Relaxed surfaces of Ti4O5 (I4/m)

Miller indices refer to the conventional cell with roughly a = 6.6 Å, c = 4.2 Å. A slab's termination, or an adsorbate's site, needn't be the most stable one. Unless it was free, the lattice is the bulk crystal's, which may come from another functional.

A (001) slab with H added as an adsorbate (1 H, 20 O and 16 Ti atoms), relaxed in r2SCAN with the first 18 atoms held:
37
Lattice="6.5966 0 0 0 6.5966 0 0 0 20.9137" pbc="T T F"
O 0 0 5.929
O 3.92 1.194 5.979
O 1.194 2.677 5.979
O 5.402 3.92 5.979
O 2.677 5.402 5.979
Ti 1.934 0.801 6.224
Ti 5.796 1.934 6.224
Ti 0.801 4.663 6.224
Ti 4.663 5.796 6.224
Ti 3.995 1.424 8.032
Ti 1.424 2.602 8.032
Ti 5.172 3.995 8.032
Ti 2.602 5.172 8.032
O 3.298 3.298 8.15
O 2.051 0.613 8.22
O 5.984 2.051 8.22
O 0.613 4.546 8.22
O 4.546 5.984 8.22
O 3.916 1.24 10.192
O 1.245 2.698 10.189
O 5.313 3.896 10.163
O 2.649 5.371 10.228
O 0.012 0.006 10.272
Ti 1.884 0.722 10.387
Ti 5.894 1.884 10.373
Ti 0.648 4.702 10.378
Ti 4.718 5.882 10.351
Ti 4.121 1.365 12.19
Ti 1.394 2.495 12.196
Ti 5.318 4.143 12.188
O 2.128 0.626 12.42
O 5.987 2.124 12.414
O 3.325 3.276 12.392
O 0.671 4.524 12.44
Ti 2.512 5.246 12.437
O 4.531 5.977 12.38
H 2.652 5.166 14.165

A (001) slab (20 O and 16 Ti atoms), relaxed in r2SCAN with the first 18 atoms held:
36
Lattice="6.5966 0 0 0 6.5966 0 0 0 20.9137" pbc="T T F"
O 0 0 5.929
O 3.92 1.194 5.979
O 1.194 2.677 5.979
O 5.402 3.92 5.979
O 2.677 5.402 5.979
Ti 1.934 0.801 6.224
Ti 5.796 1.934 6.224
Ti 0.801 4.663 6.224
Ti 4.663 5.796 6.224
Ti 3.995 1.424 8.032
Ti 1.424 2.602 8.032
Ti 5.172 3.995 8.032
Ti 2.602 5.172 8.032
O 3.298 3.298 8.15
O 2.051 0.613 8.22
O 5.984 2.051 8.22
O 0.613 4.546 8.22
O 4.546 5.984 8.22
O 3.911 1.249 10.192
O 1.246 2.685 10.196
O 5.347 3.909 10.192
O 2.686 5.35 10.197
O 0.005 0.005 10.268
Ti 1.879 0.699 10.385
Ti 5.896 1.873 10.382
Ti 0.692 4.726 10.381
Ti 4.73 5.901 10.379
Ti 4.097 1.368 12.19
Ti 1.373 2.501 12.191
Ti 5.239 4.101 12.19
Ti 2.501 5.233 12.191
O 2.102 0.619 12.436
O 5.981 2.105 12.429
O 0.625 4.497 12.435
O 4.495 5.977 12.429
O 3.303 3.302 12.489
